Relaxed structures from a DFT study of these cases:
- methanethiol adsorbed on amorphous Si3N4 with 4.3 NH2 and 4.3 NH per nm²
- the reaction MeSH → SMe* + H* (by S-H scission, opening one of the surface's Si-N bonds; MeSH = methanethiol) on amorphous Si3N4 with 4.3 NH2 and 4.3 NH per nm²
- the reaction NH2* + MeSH → SMe* + NH3 (MeSH = methanethiol) on amorphous Si3N4 with 4.3 NH2 and 4.3 NH per nm²

They can include metastable forms and reference structures, such as a clean host or a free molecule. Learned potentials proposed many of the starting structures, and made any amorphous part.

A slab (CH32N46SSi31), relaxed in r2SCAN+rVV10 with the first 39 atoms held:
111
Lattice="10.7284 0 0 0.5929 10.8538 0 0 0 27.5" pbc="T T F"
H 2.188 4.547 6
H 5.754 2.33 6.18
H 10.494 4.26 6.169
H 3.997 7.335 6.398
H 6.981 8.052 6.418
H 3.483 2.948 6.589
H 6.258 10.457 6.727
H 5.228 4.858 6.786
Si 1.007 4.578 6.898
H 1.956 8.568 7.009
H 10.335 1.802 7.178
N 3.734 6.919 7.282
Si 5.192 1.868 7.478
N 3.711 2.662 7.536
N 8.811 6.255 7.483
H 2.967 10.382 7.474
N 5.474 0.144 7.553
H 8.732 0.884 7.606
H 11.187 8.916 7.608
N 0.959 6.191 7.706
Si 7.428 7.49 7.714
N 8.138 0.096 7.828
Si 4.791 5.75 7.882
Si 2.231 7.385 7.867
N 10.335 8.554 8.019
N 1.193 3.546 8.276
Si 10.277 6.88 8.401
N 3.258 10.443 8.433
Si 10.619 2.415 8.501
N 6.178 6.616 8.522
Si 6.696 0.455 8.708
N 6.376 2.136 8.84
Si 2.89 3.427 8.774
Si 9.291 9.658 8.783
Si 8.696 4.95 8.914
N 7.897 8.588 8.904
N 9.094 3.269 8.985
N 3.942 4.813 9.137
N 2.371 7.853 9.543
Si 2.263 0.795 9.617
N 0.542 1.141 9.563
Si 3.486 9.261 9.63
Si 7.494 3.03 9.839
N 9.801 5.963 9.787
N 7.275 4.743 9.893
N 3.079 2.263 10
N 4.979 8.626 10
Si 6.637 8.918 10.038
Si 6.423 6.202 10.216
N 7.102 10.531 10.342
N 9.645 10.528 10.311
Si 3.92 5.096 10.82
N 3.425 10.558 10.809
Si 10.524 0.271 10.896
Si 1.966 7.07 11.1
N 7.025 7.595 11.107
N 5.009 6.283 11.239
N 2.295 5.345 11.269
Si 10.034 5.747 11.448
N 7.781 2.463 11.462
Si 8.425 10.338 11.505
Si 3.658 2.447 11.623
N 4.637 3.794 11.604
Si 4.708 7.941 11.619
N 0.965 9.683 11.605
N 10.522 4.11 11.818
N 0.385 7.052 11.76
N 3.035 7.994 12.14
N 4.739 1.265 12.24
N 10.478 1.359 12.271
Si 9.423 2.774 12.277
Si 4.376 10.704 12.267
Si 1.454 4.254 12.368
Si 10.639 8.577 12.415
N 8.966 8.863 12.356
Si 6.447 1.77 12.549
H 5.068 4.051 12.485
N 8.732 6.031 12.518
Si 7.92 7.516 12.548
N 2.226 2.702 12.583
N 5.247 9.274 12.602
Si 2.143 9.371 12.832
N 7.38 0.382 12.892
Si 1.266 1.403 13.227
H 8.57 5.318 13.222
N 2.937 10.836 13.316
H 5.823 9.132 13.426
H 7.878 10.68 13.728
N 6.196 2.806 13.883
N 8.992 3.226 13.897
N 1.559 4.983 13.946
N 0.859 8.815 13.871
H 1.122 5.894 14.026
N 7.048 7.673 14.035
H 6.809 3.557 14.152
H 6.368 6.942 14.245
H 8.464 2.53 14.41
H 5.316 2.8 14.373
H 9.835 3.411 14.432
H 3.439 5.252 14.495
H 0.966 8.149 14.621
H 1.257 4.381 14.704
N 0.783 1.853 14.829
H 7.648 7.792 14.842
H 3.781 7.87 14.891
H 10.734 1.306 15.181
S 4.556 5.597 15.216
H 1.542 1.769 15.496
C 3.916 7.211 15.749
H 2.977 7.092 16.288
H 4.653 7.65 16.421

A slab (CH32N46SSi31), relaxed in r2SCAN+rVV10 with the first 39 atoms held:
111
Lattice="10.7284 0 0 0.5929 10.8538 0 0 0 27.5" pbc="T T F"
H 2.188 4.547 6
H 5.754 2.33 6.18
H 10.494 4.26 6.169
H 3.997 7.335 6.398
H 6.981 8.052 6.418
H 3.483 2.948 6.589
H 6.258 10.457 6.727
H 5.228 4.858 6.786
Si 1.007 4.578 6.898
H 1.956 8.568 7.009
H 10.335 1.802 7.178
N 3.734 6.919 7.282
Si 5.192 1.868 7.478
N 3.711 2.662 7.536
N 8.811 6.255 7.483
H 2.967 10.382 7.474
N 5.474 0.144 7.553
H 8.732 0.884 7.606
H 11.187 8.916 7.608
N 0.959 6.191 7.706
Si 7.428 7.49 7.714
N 8.138 0.096 7.828
Si 4.791 5.75 7.882
Si 2.231 7.385 7.867
N 10.335 8.554 8.019
N 1.193 3.546 8.276
Si 10.277 6.88 8.401
N 3.258 10.443 8.433
Si 10.619 2.415 8.501
N 6.178 6.616 8.522
Si 6.696 0.455 8.708
N 6.376 2.136 8.84
Si 2.89 3.427 8.774
Si 9.291 9.658 8.783
Si 8.696 4.95 8.914
N 7.897 8.588 8.904
N 9.094 3.269 8.985
N 3.942 4.813 9.137
N 2.371 7.853 9.543
Si 2.264 0.795 9.617
N 0.542 1.141 9.562
Si 3.486 9.26 9.63
Si 7.494 3.03 9.84
N 9.801 5.963 9.787
N 7.275 4.743 9.894
N 3.079 2.263 10
N 4.979 8.626 9.999
Si 6.636 8.919 10.038
Si 6.422 6.202 10.217
N 7.102 10.532 10.342
N 9.645 10.529 10.31
Si 3.92 5.096 10.82
N 3.426 10.558 10.809
Si 10.525 0.272 10.896
Si 1.966 7.07 11.1
N 7.023 7.596 11.108
N 5.008 6.283 11.238
N 2.294 5.345 11.268
Si 10.033 5.747 11.448
N 7.781 2.462 11.461
Si 8.426 10.339 11.504
Si 3.658 2.448 11.624
N 4.636 3.795 11.605
Si 4.709 7.941 11.62
N 0.965 9.684 11.604
N 10.522 4.111 11.819
N 0.385 7.051 11.761
N 3.035 7.994 12.141
N 4.739 1.265 12.24
N 10.479 1.359 12.27
Si 9.424 2.774 12.276
Si 4.376 10.704 12.267
Si 1.454 4.254 12.369
Si 10.639 8.577 12.415
N 8.967 8.863 12.354
Si 6.447 1.77 12.549
H 5.071 4.051 12.484
N 8.73 6.031 12.517
Si 7.921 7.518 12.548
N 2.226 2.702 12.583
N 5.247 9.275 12.602
Si 2.144 9.372 12.832
N 7.381 0.381 12.892
Si 1.265 1.404 13.226
H 8.571 5.32 13.224
N 2.937 10.838 13.315
H 5.824 9.131 13.426
H 7.873 10.676 13.727
N 6.195 2.807 13.881
N 8.993 3.223 13.897
N 1.564 4.985 13.945
N 0.858 8.817 13.87
H 1.139 5.9 14.028
N 7.057 7.682 14.038
H 6.819 3.544 14.164
H 6.393 6.943 14.267
H 8.473 2.521 14.41
H 5.32 2.795 14.379
H 9.836 3.413 14.431
H 3.462 5.254 14.486
H 0.967 8.151 14.621
H 1.269 4.386 14.708
N 0.782 1.852 14.829
H 7.66 7.835 14.836
H 3.771 7.857 14.917
H 10.726 1.313 15.177
S 4.574 5.591 15.216
H 1.538 1.762 15.498
C 3.928 7.196 15.77
H 3.001 7.066 16.325
H 4.673 7.638 16.429

A slab (CH32N46SSi31), relaxed in r2SCAN+rVV10 with the first 39 atoms held:
111
Lattice="10.7284 0 0 0.5929 10.8538 0 0 0 27.5" pbc="T T F"
H 2.188 4.547 6
H 5.754 2.33 6.18
H 10.494 4.26 6.169
H 3.997 7.335 6.398
H 6.981 8.052 6.418
H 3.483 2.948 6.589
H 6.258 10.457 6.727
H 5.228 4.858 6.786
Si 1.007 4.578 6.898
H 1.956 8.568 7.009
H 10.335 1.802 7.178
N 3.734 6.919 7.282
Si 5.192 1.868 7.478
N 3.711 2.662 7.536
N 8.811 6.255 7.483
H 2.967 10.382 7.474
N 5.474 0.144 7.553
H 8.732 0.884 7.606
H 11.187 8.916 7.608
N 0.959 6.191 7.706
Si 7.428 7.49 7.714
N 8.138 0.096 7.828
Si 4.791 5.75 7.882
Si 2.231 7.385 7.867
N 10.335 8.554 8.019
N 1.193 3.546 8.276
Si 10.277 6.88 8.401
N 3.258 10.443 8.433
Si 10.619 2.415 8.501
N 6.178 6.616 8.522
Si 6.696 0.455 8.708
N 6.376 2.136 8.84
Si 2.89 3.427 8.774
Si 9.291 9.658 8.783
Si 8.696 4.95 8.914
N 7.897 8.588 8.904
N 9.094 3.269 8.985
N 3.942 4.813 9.137
N 2.371 7.853 9.543
Si 2.262 0.794 9.617
N 0.541 1.139 9.562
Si 3.484 9.26 9.627
Si 7.495 3.029 9.84
N 9.8 5.964 9.788
N 7.274 4.742 9.893
N 3.079 2.261 9.997
N 4.979 8.625 9.988
Si 6.636 8.921 10.034
Si 6.421 6.199 10.217
N 7.101 10.532 10.343
N 9.643 10.526 10.311
Si 3.914 5.094 10.821
N 3.426 10.556 10.808
Si 10.522 0.271 10.895
Si 1.964 7.066 11.098
N 7.014 7.6 11.112
N 5.008 6.28 11.245
N 2.289 5.344 11.262
Si 10.038 5.744 11.45
N 7.784 2.46 11.46
Si 8.426 10.338 11.507
Si 3.651 2.447 11.624
N 4.63 3.792 11.601
Si 4.717 7.944 11.607
N 0.964 9.683 11.601
N 10.527 4.112 11.822
N 0.385 7.052 11.761
N 3.04 7.994 12.136
N 4.74 1.268 12.241
N 10.474 1.356 12.269
Si 9.431 2.777 12.276
Si 4.377 10.706 12.265
Si 1.462 4.26 12.393
Si 10.642 8.575 12.42
N 8.966 8.86 12.358
Si 6.448 1.774 12.548
H 5.069 4.037 12.481
N 8.727 6.029 12.512
Si 7.92 7.514 12.546
N 2.219 2.693 12.579
N 5.245 9.274 12.599
Si 2.143 9.375 12.826
N 7.378 0.382 12.894
Si 1.263 1.399 13.226
H 8.574 5.322 13.224
N 2.94 10.836 13.313
H 5.872 9.155 13.387
H 7.879 10.68 13.732
N 6.198 2.832 13.864
N 9.003 3.222 13.901
N 0.868 8.813 13.87
N 1.603 4.963 13.952
N 7.057 7.682 14.042
H 1.261 5.899 14.112
H 6.872 3.512 14.173
H 3.518 7.162 14.228
H 6.319 7.024 14.275
H 8.537 2.491 14.427
H 5.33 2.83 14.373
H 9.845 3.464 14.416
H 0.995 8.144 14.617
N 0.776 1.818 14.834
H 1.446 4.37 14.754
H 7.664 7.776 14.846
H 10.705 1.29 15.162
H 1.521 1.701 15.509
S 3.767 6.941 15.537
H 5.216 8.898 15.591
H 3.497 9.356 15.643
C 4.238 8.638 15.991
H 4.276 8.665 17.079

A slab (CH32N46SSi31), relaxed in r2SCAN+rVV10 with the first 39 atoms held:
111
Lattice="10.7284 0 0 0.5929 10.8538 0 0 0 27.5" pbc="T T F"
H 2.188 4.547 6
H 5.754 2.33 6.18
H 10.494 4.26 6.169
H 3.997 7.335 6.398
H 6.981 8.052 6.418
H 3.483 2.948 6.589
H 6.258 10.457 6.727
H 5.228 4.858 6.786
Si 1.007 4.578 6.898
H 1.956 8.568 7.009
H 10.335 1.802 7.178
N 3.734 6.919 7.282
Si 5.192 1.868 7.478
N 3.711 2.662 7.536
N 8.811 6.255 7.483
H 2.967 10.382 7.474
N 5.474 0.144 7.553
H 8.732 0.884 7.606
H 11.187 8.916 7.608
N 0.959 6.191 7.706
Si 7.428 7.49 7.714
N 8.138 0.096 7.828
Si 4.791 5.75 7.882
Si 2.231 7.385 7.867
N 10.335 8.554 8.019
N 1.193 3.546 8.276
Si 10.277 6.88 8.401
N 3.258 10.443 8.433
Si 10.619 2.415 8.501
N 6.178 6.616 8.522
Si 6.696 0.455 8.708
N 6.376 2.136 8.84
Si 2.89 3.427 8.774
Si 9.291 9.658 8.783
Si 8.696 4.95 8.914
N 7.897 8.588 8.904
N 9.094 3.269 8.985
N 3.942 4.813 9.137
N 2.371 7.853 9.543
Si 2.266 0.796 9.616
N 0.546 1.138 9.555
Si 3.485 9.262 9.63
Si 7.498 3.027 9.839
N 9.791 5.972 9.783
N 7.276 4.742 9.897
N 3.082 2.261 9.996
N 4.979 8.623 9.995
Si 6.638 8.921 10.038
Si 6.424 6.2 10.218
N 7.104 10.533 10.343
N 9.652 10.532 10.307
Si 3.922 5.085 10.824
N 3.431 10.56 10.811
Si 10.536 0.271 10.895
Si 1.969 7.06 11.103
N 7.016 7.598 11.114
N 2.303 5.335 11.294
N 5.01 6.277 11.252
Si 10.026 5.747 11.438
N 7.792 2.453 11.456
Si 8.434 10.346 11.501
Si 3.652 2.445 11.625
N 4.643 3.782 11.592
Si 4.714 7.945 11.613
N 0.975 9.675 11.594
N 10.505 4.113 11.783
N 11.111 7.046 11.752
N 3.041 7.986 12.143
N 4.74 1.268 12.253
N 10.499 1.357 12.263
Si 9.443 2.758 12.271
N 8.972 8.866 12.339
Si 4.376 10.705 12.274
Si 1.421 4.234 12.373
Si 10.642 8.575 12.401
Si 6.457 1.769 12.546
H 5.15 3.975 12.452
N 8.727 6.035 12.517
Si 7.928 7.528 12.547
N 2.216 2.701 12.574
N 5.249 9.273 12.602
Si 2.143 9.361 12.834
N 7.388 0.38 12.894
H 8.522 5.32 13.203
Si 1.277 1.39 13.267
N 2.939 10.818 13.327
H 5.85 9.136 13.407
H 4.531 5.688 13.731
H 7.915 10.685 13.738
N 6.225 2.895 13.815
N 9.083 3.192 13.917
N 0.85 8.808 13.858
N 1.268 4.824 14.003
H 0.87 5.754 14.076
N 7.108 7.72 14.062
H 7.044 3.349 14.202
H 9.853 3.736 14.298
H 6.55 6.942 14.407
H 8.944 2.394 14.528
H 5.497 2.717 14.49
H 2.131 4.793 14.539
H 0.916 8.174 14.639
H 7.732 8.016 14.803
N 0.855 1.656 14.909
H 2.818 7.171 14.993
S 4.61 5.558 15.07
H 0.749 2.617 15.204
H 4.394 7.976 15.159
C 3.791 7.127 15.477
H 1.458 1.163 15.551
H 3.668 7.147 16.558

A slab (CH32N46SSi31), relaxed in r2SCAN+rVV10 with the first 39 atoms held:
111
Lattice="10.7284 0 0 0.5929 10.8538 0 0 0 27.5" pbc="T T F"
H 2.188 4.547 6
H 5.754 2.33 6.18
H 10.494 4.26 6.169
H 3.997 7.335 6.398
H 6.981 8.052 6.418
H 3.483 2.948 6.589
H 6.258 10.457 6.727
H 5.228 4.858 6.786
Si 1.007 4.578 6.898
H 1.956 8.568 7.009
H 10.335 1.802 7.178
N 3.734 6.919 7.282
Si 5.192 1.868 7.478
N 3.711 2.662 7.536
N 8.811 6.255 7.483
H 2.967 10.382 7.474
N 5.474 0.144 7.553
H 8.732 0.884 7.606
H 11.187 8.916 7.608
N 0.959 6.191 7.706
Si 7.428 7.49 7.714
N 8.138 0.096 7.828
Si 4.791 5.75 7.882
Si 2.231 7.385 7.867
N 10.335 8.554 8.019
N 1.193 3.546 8.276
Si 10.277 6.88 8.401
N 3.258 10.443 8.433
Si 10.619 2.415 8.501
N 6.178 6.616 8.522
Si 6.696 0.455 8.708
N 6.376 2.136 8.84
Si 2.89 3.427 8.774
Si 9.291 9.658 8.783
Si 8.696 4.95 8.914
N 7.897 8.588 8.904
N 9.094 3.269 8.985
N 3.942 4.813 9.137
N 2.371 7.853 9.543
Si 2.263 0.794 9.617
N 0.541 1.14 9.563
Si 3.484 9.26 9.628
Si 7.495 3.029 9.84
N 9.799 5.965 9.788
N 7.275 4.742 9.894
N 3.079 2.261 9.998
N 4.979 8.625 9.988
Si 6.636 8.922 10.033
Si 6.421 6.199 10.217
N 7.101 10.532 10.343
N 9.644 10.527 10.31
Si 3.914 5.094 10.821
N 3.427 10.556 10.809
Si 10.522 0.272 10.896
Si 1.965 7.066 11.097
N 7.008 7.602 11.115
N 5.008 6.279 11.244
N 2.289 5.343 11.263
Si 10.038 5.744 11.449
N 7.782 2.461 11.461
Si 8.427 10.337 11.506
Si 3.651 2.446 11.624
N 4.631 3.793 11.604
Si 4.72 7.944 11.607
N 0.964 9.684 11.603
N 10.526 4.112 11.82
N 0.386 7.051 11.76
N 3.041 7.994 12.135
N 4.74 1.267 12.239
N 10.473 1.356 12.271
Si 9.429 2.778 12.277
Si 4.376 10.707 12.266
Si 1.461 4.259 12.391
Si 10.643 8.574 12.419
N 8.968 8.859 12.354
Si 6.447 1.771 12.549
H 5.06 4.046 12.486
N 8.728 6.03 12.512
Si 7.921 7.515 12.546
N 2.219 2.693 12.579
N 5.241 9.274 12.603
Si 2.144 9.374 12.827
N 7.376 0.379 12.892
Si 1.262 1.4 13.227
H 8.573 5.322 13.222
N 2.939 10.836 13.314
H 5.889 9.164 13.375
H 7.887 10.684 13.735
N 6.203 2.812 13.88
N 9.001 3.229 13.899
N 0.869 8.811 13.87
N 1.599 4.963 13.951
N 7.061 7.689 14.042
H 1.251 5.897 14.109
H 6.855 3.527 14.16
H 3.504 7.155 14.226
H 5.313 2.848 14.348
H 6.315 7.04 14.277
H 8.521 2.51 14.429
H 9.843 3.466 14.416
H 0.996 8.137 14.613
N 0.775 1.824 14.833
H 1.437 4.369 14.751
H 7.669 7.778 14.846
H 10.709 1.293 15.167
H 1.523 1.717 15.507
S 3.777 6.912 15.526
H 5.192 8.893 15.58
H 3.467 9.318 15.697
C 4.232 8.606 16.005
H 4.304 8.609 17.091

A slab (CH32N46SSi31), relaxed in r2SCAN+rVV10 with the first 39 atoms held:
111
Lattice="10.7284 0 0 0.5929 10.8538 0 0 0 27.5" pbc="T T F"
H 2.188 4.547 6
H 5.754 2.33 6.18
H 10.494 4.26 6.169
H 3.997 7.335 6.398
H 6.981 8.052 6.418
H 3.483 2.948 6.589
H 6.258 10.457 6.727
H 5.228 4.858 6.786
Si 1.007 4.578 6.898
H 1.956 8.568 7.009
H 10.335 1.802 7.178
N 3.734 6.919 7.282
Si 5.192 1.868 7.478
N 3.711 2.662 7.536
N 8.811 6.255 7.483
H 2.967 10.382 7.474
N 5.474 0.144 7.553
H 8.732 0.884 7.606
H 11.187 8.916 7.608
N 0.959 6.191 7.706
Si 7.428 7.49 7.714
N 8.138 0.096 7.828
Si 4.791 5.75 7.882
Si 2.231 7.385 7.867
N 10.335 8.554 8.019
N 1.193 3.546 8.276
Si 10.277 6.88 8.401
N 3.258 10.443 8.433
Si 10.619 2.415 8.501
N 6.178 6.616 8.522
Si 6.696 0.455 8.708
N 6.376 2.136 8.84
Si 2.89 3.427 8.774
Si 9.291 9.658 8.783
Si 8.696 4.95 8.914
N 7.897 8.588 8.904
N 9.094 3.269 8.985
N 3.942 4.813 9.137
N 2.371 7.853 9.543
Si 2.253 0.795 9.612
N 0.533 1.141 9.565
Si 3.473 9.262 9.639
Si 7.493 3.033 9.843
N 9.796 5.969 9.789
N 7.275 4.75 9.895
N 3.073 2.261 9.994
N 4.974 8.637 9.993
Si 6.623 8.927 10.008
Si 6.409 6.203 10.219
N 7.096 10.531 10.339
N 9.646 10.518 10.302
Si 3.917 5.083 10.824
N 3.397 10.563 10.81
Si 10.52 0.263 10.899
Si 1.998 7.073 11.112
N 6.95 7.637 11.143
N 5 6.273 11.236
N 2.3 5.342 11.277
Si 10.052 5.747 11.449
N 7.774 2.472 11.466
Si 8.426 10.298 11.485
Si 3.636 2.436 11.622
N 4.629 3.776 11.608
Si 4.777 7.949 11.632
N 0.958 9.676 11.615
N 10.527 4.111 11.819
N 0.41 7.042 11.76
N 3.075 8.02 12.141
N 4.716 1.245 12.224
N 10.446 1.348 12.275
Si 9.422 2.784 12.27
N 8.967 8.823 12.313
Si 4.325 10.699 12.279
Si 1.464 4.257 12.399
Si 10.64 8.555 12.408
Si 6.423 1.739 12.52
H 5.044 4.032 12.496
N 8.742 6.03 12.518
N 2.204 2.68 12.579
Si 7.904 7.493 12.564
N 5.225 9.284 12.697
H 6.188 9.583 12.833
N 7.246 0.27 12.852
Si 2.133 9.356 12.851
Si 1.238 1.394 13.237
H 8.532 5.27 13.158
N 2.908 10.83 13.328
H 7.72 0.124 13.741
N 6.216 2.75 13.879
N 8.993 3.236 13.896
N 0.842 8.795 13.874
N 1.597 4.959 13.962
H 6.866 3.472 14.145
H 1.275 5.907 14.091
N 7.078 7.507 14.065
H 6.224 8.02 14.226
H 8.54 2.509 14.441
H 5.352 2.742 14.393
H 9.836 3.488 14.403
H 7.132 6.683 14.643
H 0.937 8.138 14.634
N 0.739 1.815 14.837
H 1.363 4.373 14.752
H 8.925 9.237 15.056
H 10.646 1.309 15.151
H 6.679 10.607 15.4
H 1.47 1.671 15.523
S 9.027 10.266 15.917
C 7.256 10.389 16.298
H 6.898 9.472 16.759
H 6.55 0.358 17.001

A slab (H28N46Si31), relaxed in r2SCAN+rVV10 with the first 39 atoms held:
105
Lattice="10.7284 0 0 0.5929 10.8538 0 0 0 27.5" pbc="T T F"
H 2.188 4.547 6
H 5.754 2.33 6.18
H 10.494 4.26 6.169
H 3.997 7.335 6.398
H 6.981 8.052 6.418
H 3.483 2.948 6.589
H 6.258 10.457 6.727
H 5.228 4.858 6.786
Si 1.007 4.578 6.898
H 1.956 8.568 7.009
H 10.335 1.802 7.178
N 3.734 6.919 7.282
Si 5.192 1.868 7.478
N 3.711 2.662 7.536
N 8.811 6.255 7.483
H 2.967 10.382 7.474
N 5.474 0.144 7.553
H 8.732 0.884 7.606
H 11.187 8.916 7.608
N 0.959 6.191 7.706
Si 7.428 7.49 7.714
N 8.138 0.096 7.828
Si 4.791 5.75 7.882
Si 2.231 7.385 7.867
N 10.335 8.554 8.019
N 1.193 3.546 8.276
Si 10.277 6.88 8.401
N 3.258 10.443 8.433
Si 10.619 2.415 8.501
N 6.178 6.616 8.522
Si 6.696 0.455 8.708
N 6.376 2.136 8.84
Si 2.89 3.427 8.774
Si 9.291 9.658 8.783
Si 8.696 4.95 8.914
N 7.897 8.588 8.904
N 9.094 3.269 8.985
N 3.942 4.813 9.137
N 2.371 7.853 9.543
Si 2.262 0.795 9.617
N 0.54 1.138 9.561
Si 3.485 9.262 9.629
Si 7.499 3.027 9.84
N 9.797 5.968 9.783
N 7.277 4.74 9.897
N 3.079 2.261 9.997
N 4.979 8.625 9.998
Si 6.638 8.918 10.039
Si 6.423 6.199 10.215
N 7.102 10.531 10.344
N 9.648 10.524 10.317
Si 3.923 5.091 10.825
N 3.427 10.559 10.808
Si 10.532 0.269 10.905
Si 1.964 7.063 11.103
N 7.035 7.588 11.097
N 5.012 6.283 11.248
N 2.299 5.338 11.285
Si 10.029 5.745 11.439
N 7.796 2.451 11.458
Si 8.426 10.34 11.509
Si 3.657 2.449 11.622
N 4.644 3.788 11.594
Si 4.7 7.944 11.613
N 0.962 9.672 11.606
N 10.51 4.111 11.79
N 11.107 7.046 11.76
N 3.034 7.986 12.144
N 4.739 1.268 12.247
N 10.506 1.354 12.279
Si 9.449 2.756 12.274
Si 4.374 10.704 12.268
Si 1.429 4.239 12.368
Si 10.634 8.572 12.42
N 8.956 8.861 12.371
Si 6.455 1.771 12.543
H 5.112 4.004 12.47
N 8.735 6.031 12.521
Si 7.915 7.511 12.541
N 2.226 2.71 12.578
N 5.264 9.276 12.584
Si 2.14 9.36 12.834
N 7.389 0.387 12.902
H 8.51 5.3 13.184
Si 1.307 1.401 13.276
N 2.939 10.813 13.317
H 5.746 9.113 13.461
H 7.849 10.664 13.72
N 6.212 2.891 13.818
N 9.061 3.214 13.912
N 0.856 8.803 13.874
N 1.297 4.844 13.999
N 7.026 7.626 14.033
H 0.961 5.798 14.061
H 7.022 3.356 14.206
H 6.389 6.864 14.236
H 9.836 3.741 14.306
H 8.873 2.428 14.523
H 5.484 2.698 14.489
H 2.151 4.769 14.54
H 0.967 8.126 14.613
H 7.619 7.764 14.842
N 1.024 1.761 14.92
H 0.726 2.687 15.185
H 0.646 1.044 15.519

A slab (CH29N45SSi31), relaxed in r2SCAN+rVV10 with the first 39 atoms held:
107
Lattice="10.7284 0 0 0.5929 10.8538 0 0 0 27.5" pbc="T T F"
H 2.188 4.547 6
H 5.754 2.33 6.18
H 10.494 4.26 6.169
H 3.997 7.335 6.398
H 6.981 8.052 6.418
H 3.483 2.948 6.589
H 6.258 10.457 6.727
H 5.228 4.858 6.786
Si 1.007 4.578 6.898
H 1.956 8.568 7.009
H 10.335 1.802 7.178
N 3.734 6.919 7.282
Si 5.192 1.868 7.478
N 3.711 2.662 7.536
N 8.811 6.255 7.483
H 2.967 10.382 7.474
N 5.474 0.144 7.553
H 8.732 0.884 7.606
H 11.187 8.916 7.608
N 0.959 6.191 7.706
Si 7.428 7.49 7.714
N 8.138 0.096 7.828
Si 4.791 5.75 7.882
Si 2.231 7.385 7.867
N 10.335 8.554 8.019
N 1.193 3.546 8.276
Si 10.277 6.88 8.401
N 3.258 10.443 8.433
Si 10.619 2.415 8.501
N 6.178 6.616 8.522
Si 6.696 0.455 8.708
N 6.376 2.136 8.84
Si 2.89 3.427 8.774
Si 9.291 9.658 8.783
Si 8.696 4.95 8.914
N 7.897 8.588 8.904
N 9.094 3.269 8.985
N 3.942 4.813 9.137
N 2.371 7.853 9.543
Si 2.261 0.795 9.619
N 0.539 1.141 9.569
Si 3.485 9.26 9.629
Si 7.5 3.027 9.84
N 9.794 5.969 9.781
N 7.276 4.739 9.895
N 3.078 2.261 9.999
N 4.979 8.625 9.997
Si 6.638 8.917 10.038
Si 6.424 6.197 10.214
N 7.102 10.53 10.345
N 9.647 10.524 10.319
Si 3.922 5.09 10.824
N 3.426 10.558 10.811
Si 10.528 0.27 10.909
Si 1.966 7.058 11.098
N 7.031 7.589 11.099
N 5.013 6.28 11.247
N 2.296 5.335 11.271
Si 10.03 5.741 11.435
N 7.795 2.453 11.459
Si 8.425 10.336 11.511
Si 3.656 2.447 11.625
N 4.638 3.788 11.6
Si 4.705 7.941 11.611
N 0.962 9.676 11.61
N 10.515 4.107 11.774
N 11.11 7.043 11.751
N 3.036 7.983 12.139
N 4.74 1.267 12.25
N 10.497 1.354 12.294
Si 9.443 2.771 12.281
Si 4.38 10.703 12.265
Si 1.43 4.243 12.368
Si 10.635 8.564 12.414
N 8.959 8.857 12.371
Si 6.458 1.772 12.547
H 5.109 4.003 12.475
N 8.732 6.024 12.512
Si 7.917 7.506 12.541
N 2.217 2.702 12.578
N 5.26 9.273 12.588
Si 2.142 9.351 12.83
N 7.386 0.383 12.9
H 8.542 5.306 13.201
Si 1.297 1.392 13.265
N 2.939 10.813 13.319
H 5.766 9.114 13.453
H 7.875 10.674 13.732
N 6.217 2.892 13.82
N 9.06 3.246 13.908
N 0.862 8.783 13.865
N 1.317 4.859 13.979
N 7.028 7.624 14.031
H 1.07 5.833 14.081
H 7.024 3.371 14.198
H 6.384 6.867 14.231
H 9.863 3.723 14.313
H 8.859 2.465 14.523
H 5.49 2.706 14.494
H 2.064 4.616 14.615
H 0.972 8.105 14.605
H 7.617 7.757 14.844
S 0.951 1.883 15.335
H 0.671 10.513 15.806
H 2.441 10.569 15.93
C 0.925 0.251 16.142
H 0.846 0.451 17.21
